Relaxed structures from a DFT study of these cases:
- off-center Zr on Cu's site in CuAl2 (I4/mcm)
- off-center Zr on Al's site in CuAl2 (I4/mcm)

They can include metastable forms and reference structures, such as a clean host or a free molecule. Learned potentials proposed many of the starting structures, and made any amorphous part.

A periodic cell (Al128Cu63Zr), relaxed in r2SCAN:
192
Lattice="-12.0028 0 -9.6007 0 12.0028 -9.6007 12.0028 0 -9.6007" pbc="T T T"
Al -2.017 11.066 -26.367
Al 0.948 9.934 -26.286
Al 0.949 8.029 -23.981
Al -0.958 9.954 -23.966
Al -3.943 11.035 -24.017
Al 2.061 11.04 -23.944
Cu -0.005 5.971 -22.792
Cu -3.001 9 -22.803
Cu 3.003 8.983 -22.776
Cu -5.994 11.996 -22.819
Cu 0 11.995 -22.766
Cu 6.004 11.994 -22.806
Al 2.045 6.931 -21.596
Al -0.97 8.017 -21.598
Al 5.067 8.056 -21.589
Al 0.945 9.929 -21.582
Al -5.043 9.954 -21.613
Al -2.063 11.045 -21.586
Al 3.961 11.035 -21.598
Cu 0.003 5.963 -20.402
Cu -3.011 8.992 -20.402
Cu 3.007 8.986 -20.4
Cu -0.011 11.992 -20.402
Cu 6.003 11.999 -20.409
Al -1.198 4.112 -19.226
Al -3.984 5.065 -19.193
Al 2.074 5.061 -19.206
Al -2.049 6.96 -19.191
Al 3.976 6.953 -19.211
Al -5.041 8.039 -19.189
Al 0.962 8.025 -19.207
Al 7.002 8.066 -19.208
Al -0.958 9.94 -19.217
Al 5.067 9.943 -19.215
Al -3.985 11.033 -19.205
Al 2.043 11.031 -19.22
Al 8.098 11.106 -19.21
Al -6.964 9.925 -19.149
Al -9.924 10.791 -19.034
Al 0.813 2.546 -18.629
Cu -3.033 3.01 -17.981
Cu 3.07 3.027 -17.957
Cu -5.988 6.002 -17.986
Cu -0.007 6.009 -17.985
Cu 6.023 6.014 -18.014
Cu -3.003 9.002 -18
Cu 3.011 8.987 -18.018
Cu 9.069 9.052 -18.02
Cu -6.032 11.997 -18.011
Cu 6.011 11.996 -18.016
Cu 0.03 0.062 -17.887
Cu -8.979 8.89 -17.938
Al 0.951 9.939 -16.856
Al -3.939 0.961 -16.81
Al -5.044 3.977 -16.781
Al -2.083 5.086 -16.758
Al 3.977 5.059 -16.786
Al -3.963 6.982 -16.773
Al 2.042 6.953 -16.802
Al 8.057 6.99 -16.816
Al -6.934 8.036 -16.765
Al 5.068 8.048 -16.825
Al -0.967 8.06 -16.786
Al -5.043 9.959 -16.795
Al 6.998 9.964 -16.831
Al -8.054 11.011 -16.771
Al -2.049 11.044 -16.837
Al 3.97 11.036 -16.835
Al 2.093 0.923 -16.709
Al -0.984 2.087 -16.657
Al 0.998 4.055 -16.597
Cu -3.019 3.02 -15.573
Cu 3.022 3.01 -15.553
Cu -6.004 6.007 -15.581
Cu -0.013 6.033 -15.579
Cu 6.007 5.998 -15.621
Cu -8.993 8.975 -15.552
Cu -2.995 9.023 -15.589
Cu 3.02 8.984 -15.63
Cu 9.023 9.008 -15.613
Cu -6.016 11.988 -15.61
Cu 6.033 11.989 -15.623
Cu 0.006 0.008 -15.524
Al 2.087 11.019 -14.546
Al 3.966 0.956 -14.383
Al -5.05 2.042 -14.4
Al 6.916 2.033 -14.442
Al -6.944 3.977 -14.416
Al -0.967 3.97 -14.367
Al 5.048 3.969 -14.388
Al -9.984 5.037 -14.397
Al -3.955 5.068 -14.377
Al 8.036 5.069 -14.437
Al -8.045 6.941 -14.371
Al -2.039 6.998 -14.372
Al 3.977 6.959 -14.421
Al 9.959 6.96 -14.408
Al 6.982 8.04 -14.429
Al -5.013 8.057 -14.386
Al 0.961 8.064 -14.393
Al -6.948 9.941 -14.388
Al 5.086 9.92 -14.445
Al -0.937 9.986 -14.436
Al -3.957 11.057 -14.408
Al -2.063 0.951 -14.346
Al 0.957 2.051 -14.336
Al 2.079 5.079 -14.322
Cu 8.89 3.024 -13.264
Cu -3.015 3.011 -13.184
Cu 3.004 2.997 -13.173
Cu -8.975 3.07 -13.246
Cu -5.989 6.023 -13.189
Cu -0.007 6.011 -13.186
Cu 6.002 6.015 -13.216
Cu 3.01 8.97 -13.222
Cu -2.951 9.069 -13.182
Al 10.791 2.078 -12.169
Al 9.925 5.039 -12.054
Al 2.048 0.949 -11.978
Al 8.039 0.946 -12.028
Al -3.978 0.962 -11.995
Al -0.971 2.043 -11.983
Al 5.04 2.038 -11.999
Al -6.942 2.074 -11.997
Al -11.134 3.814 -11.981
Al -5.049 3.976 -11.992
Al 0.95 3.957 -11.99
Al 6.902 3.981 -12.028
Al -8.052 5.018 -11.987
Al 3.968 5.041 -11.994
Al -2.06 5.067 -11.988
Al 2.034 6.949 -11.997
Al -3.937 7.002 -11.994
Al 8.039 6.961 -12.013
Al 5.065 8.019 -12.009
Al -0.897 8.098 -11.992
Al -5.012 9.971 -11.989
Al 1.039 10.01 -11.992
Al 4.112 10.805 -11.977
Al -1.888 11.153 -11.967
Cu -6.04 0.003 -10.8
Cu -9.142 2.861 -10.801
Cu -3.016 3.007 -10.802
Cu 2.999 2.999 -10.801
Cu 8.887 3.042 -10.823
Cu -5.999 6.004 -10.801
Cu -0.004 6.003 -10.793
Cu 6.007 6.007 -10.801
Cu 3.042 8.887 -10.778
Cu -2.941 9.062 -10.801
Al -8.189 0.869 -9.621
Al -2.074 0.945 -9.62
Al 3.957 0.95 -9.612
Al 10.01 1.039 -9.61
Al -5.072 2.045 -9.606
Al 0.949 2.048 -9.624
Al 6.949 2.034 -9.604
Al -6.984 3.951 -9.615
Al -0.968 3.961 -9.605
Al 5.041 3.968 -9.608
Al 2.038 5.04 -9.602
Al -3.947 5.067 -9.613
Al 3.981 6.902 -9.574
Al -2.032 6.991 -9.612
Al 0.946 8.039 -9.574
Al -0.849 10.115 -9.635
Cu -0.008 0 -8.436
Cu -3.02 3.003 -8.426
Cu 2.997 3.004 -8.429
Cu -0.009 6.004 -8.397
Al 2.051 0.957 -7.266
Al -0.963 2.061 -7.258
Al 5.079 2.079 -7.28
Al -3.973 0.949 -7.222
Al -6.966 2.018 -7.205
Al -5.062 3.958 -7.231
Al 0.956 3.966 -7.219
Al 3.969 5.048 -7.214
Al -2.061 5.055 -7.214
Al 2.033 6.916 -7.16
Al -0.946 8.045 -7.194
Cu 0.008 0.006 -6.077
Cu -3.028 3.01 -6.05
Cu 3.01 3.022 -6.049
Cu -0.015 5.987 -5.992
Al 4.055 0.998 -5.005
Al -2.068 0.948 -4.916
Al 0.923 2.093 -4.893
Al -0.992 3.949 -4.831
Cu 0.062 0.03 -3.715
Al 2.546 0.813 -2.973
Zr 0.594 0.594 -1.2

A periodic cell (Al127Cu64Zr), relaxed in r2SCAN:
192
Lattice="-12.0028 0 -9.6007 0 12.0028 -9.6007 12.0028 0 -9.6007" pbc="T T T"
Al 0.986 9.988 -26.379
Al -2.044 11.058 -26.375
Al 0.968 8.055 -23.997
Al -0.947 9.97 -23.997
Al -3.968 11.049 -23.99
Al 2.056 11.058 -23.994
Cu 0.011 6.012 -22.796
Cu -2.99 9.013 -22.796
Cu 3.015 9.007 -22.794
Cu -6.029 11.991 -22.799
Al -2.035 5.05 -21.602
Al -3.952 6.968 -21.602
Al 2.062 6.955 -21.602
Al -0.942 8.06 -21.602
Al -5.05 9.952 -21.602
Al 0.97 9.972 -21.602
Al -2.048 11.064 -21.602
Al 3.965 11.055 -21.602
Cu 0.011 6.012 -20.408
Cu -2.99 9.013 -20.408
Cu 3.015 9.007 -20.409
Cu -6.029 11.991 -20.404
Al -10.042 10.963 -19.29
Al 0.942 2.035 -19.203
Al -0.949 3.961 -19.212
Al 2.047 5.034 -19.213
Al -3.951 5.051 -19.203
Al -2.039 6.963 -19.213
Al 3.959 6.959 -19.208
Al 6.955 8.038 -19.176
Al -5.041 8.053 -19.212
Al 0.968 8.055 -19.207
Al -6.967 9.944 -19.203
Al -0.947 9.97 -19.207
Al 5.058 9.962 -19.203
Al -3.968 11.049 -19.213
Al 8.049 11.049 -19.191
Al 2.056 11.058 -19.209
Cu -0.003 0.024 -17.979
Cu -3 3 -18.007
Cu 2.992 2.99 -18.007
Cu -6.002 6.002 -18.007
Cu 0.004 6.006 -18.019
Cu 5.981 5.991 -17.989
Cu -8.978 8.999 -17.979
Cu -2.996 9.006 -18.019
Cu 3.012 9.009 -18.02
Cu 9.007 9.006 -17.981
Cu -6.012 11.994 -18.007
Al 2.043 0.953 -16.803
Al -0.954 2.057 -16.786
Al -5.051 3.951 -16.811
Al 0.96 3.965 -16.81
Al 6.952 3.951 -16.792
Al -2.042 5.034 -16.824
Al 3.946 5.043 -16.802
Al -9.946 6.958 -16.774
Al -3.968 6.96 -16.824
Al 2.056 6.958 -16.829
Al 8.034 6.96 -16.778
Al -6.945 8.048 -16.786
Al 5.057 8.048 -16.817
Al -0.935 8.067 -16.831
Al 11.068 8.067 -16.772
Al -5.037 9.962 -16.81
Al 0.986 9.988 -16.824
Al 6.966 9.962 -16.793
Al -8.049 11.045 -16.803
Al 3.954 11.045 -16.8
Al -2.044 11.058 -16.829
Cu 0.007 0.012 -15.583
Cu -3.012 2.98 -15.613
Cu 3.004 3.001 -15.606
Cu -6.022 5.991 -15.613
Cu 0.004 6.007 -15.621
Cu 6.001 6.002 -15.595
Cu -8.99 9.009 -15.583
Cu -2.995 9.006 -15.621
Cu 3.025 8.999 -15.623
Cu 9.007 9.006 -15.584
Cu 5.99 11.994 -15.596
Al -2.116 6.886 -14.561
Al 0.976 8.049 -14.497
Al -0.954 9.978 -14.497
Al -2.043 0.958 -14.395
Al 3.963 0.963 -14.4
Al -5.058 2.034 -14.403
Al 6.957 2.044 -14.402
Al 0.96 2.058 -14.399
Al -6.968 3.944 -14.403
Al -0.964 3.955 -14.427
Al 5.045 3.956 -14.402
Al -9.956 5.034 -14.389
Al -4 5.002 -14.435
Al 2.046 5.048 -14.412
Al 8.052 5.051 -14.4
Al -8.044 6.959 -14.395
Al 3.977 6.956 -14.41
Al 9.963 6.963 -14.39
Al -5.048 8.038 -14.427
Al 6.962 8.053 -14.39
Al 5.036 9.944 -14.399
Al -6.945 9.962 -14.399
Al -3.954 11.049 -14.412
Al 1.961 10.963 -14.313
Cu 0.005 0.014 -13.194
Cu 6.007 0 -13.203
Cu -9.014 2.973 -13.198
Cu -3.013 2.991 -13.209
Cu 3.001 3.006 -13.203
Cu 8.994 3.019 -13.202
Cu -6.011 5.989 -13.209
Cu 0.007 6.02 -13.219
Cu 6.02 5.994 -13.202
Cu -2.982 9.009 -13.219
Cu 3.01 8.956 -13.207
Al -3.979 0.951 -12.001
Al 2.053 0.965 -12.001
Al 8.024 0.988 -12.001
Al -6.977 2.025 -12.001
Al 5.043 2.042 -12.001
Al -0.949 2.063 -12.001
Al 11.029 2.053 -12.001
Al -5.062 3.94 -12.001
Al -11.053 3.952 -12.001
Al 0.968 3.978 -12.001
Al 6.953 3.952 -12.001
Al -2.058 4.942 -12.001
Al -8.051 5.023 -12.001
Al 3.989 5.024 -12.001
Al -4.06 6.944 -12.001
Al 2.098 6.907 -12.001
Al -1.503 7.499 -12.001
Al 5.054 8.028 -12.001
Al -6.939 8.053 -12.001
Zr 0.466 9.469 -12.001
Al -5.024 9.97 -12.001
Al 3.907 10.998 -12.001
Al -2.095 11.1 -12.001
Cu 0.005 0.014 -10.808
Cu 6.007 0 -10.799
Cu -9.014 2.973 -10.804
Cu -3.013 2.991 -10.793
Cu 3.001 3.006 -10.799
Cu 8.994 3.019 -10.8
Cu -6.011 5.989 -10.793
Cu 0.007 6.02 -10.783
Cu 6.02 5.994 -10.8
Cu -2.982 9.009 -10.783
Cu 3.01 8.956 -10.795
Al -8.105 0.897 -9.604
Al -2.043 0.958 -9.607
Al 3.963 0.963 -9.602
Al 9.957 0.976 -9.591
Al -5.058 2.034 -9.598
Al 6.957 2.044 -9.599
Al 0.96 2.058 -9.602
Al -6.968 3.944 -9.598
Al -0.964 3.955 -9.575
Al 5.045 3.956 -9.599
Al -4 5.002 -9.567
Al 2.046 5.048 -9.59
Al 3.977 6.956 -9.591
Al 0.976 8.049 -9.504
Al -0.954 9.978 -9.504
Al -2.116 6.886 -9.441
Cu 0.007 0.012 -8.419
Cu 6.001 0.003 -8.396
Cu -3.012 2.98 -8.389
Cu 3.004 3.001 -8.396
Cu 0.004 6.007 -8.38
Al -3.959 0.945 -7.201
Al 8.044 0.945 -7.2
Al 2.043 0.953 -7.199
Al -6.964 2.038 -7.217
Al 5.039 2.038 -7.184
Al -0.954 2.057 -7.216
Al 0.96 3.965 -7.192
Al -2.042 5.034 -7.177
Al 3.946 5.043 -7.2
Cu -6.001 0.003 -6.005
Cu -0.003 0.024 -6.023
Cu -3 3 -5.994
Cu 2.992 2.99 -5.995
Cu 0.004 6.006 -5.983
Al 3.898 0.897 -4.798
Al -2.046 0.976 -4.81
Al 0.942 2.035 -4.799
Al -0.949 3.961 -4.79
Cu -0.047 0.009 -3.606
Al 1.996 0.906 -2.4
Cu -0.047 0.009 -1.194
